Relaxed structures from a DFT study of the gas-phase abstraction TiBr4 + SiH3 → TiBr3 + SiH3Br

They can include metastable forms and fragments. Learned potentials proposed many of the starting structures.

The products' complex (4 Br, 3 H, 1 Si and 1 Ti atoms, doublet), relaxed in ωB97X-D3(BJ):
9
pbc="F F F"
Ti -0.038 -1.649 -0.869
Br 1.653 -1.01 -2.376
Br 0.778 -0.528 1.324
Br -2.078 -0.41 -1.06
Br -0.377 -3.867 -0.138
Si 0.082 1.586 0.825
H 0.312 1.769 -0.616
H 0.987 2.417 1.647
H -1.318 1.692 1.263

The reactants' complex (4 Br, 3 H, 1 Si and 1 Ti atoms, doublet), relaxed in ωB97X-D3(BJ):
9
pbc="F F F"
Ti -0.879 -0.174 -1.654
Br -1.721 1.354 -0.153
Br -1.854 0.165 -3.707
Br -1.347 -2.308 -0.943
Br 1.394 0.108 -1.843
Si 0.805 0.332 2.216
H 1.38 1.419 1.382
H 1.738 -0.038 3.316
H 0.484 -0.858 1.386
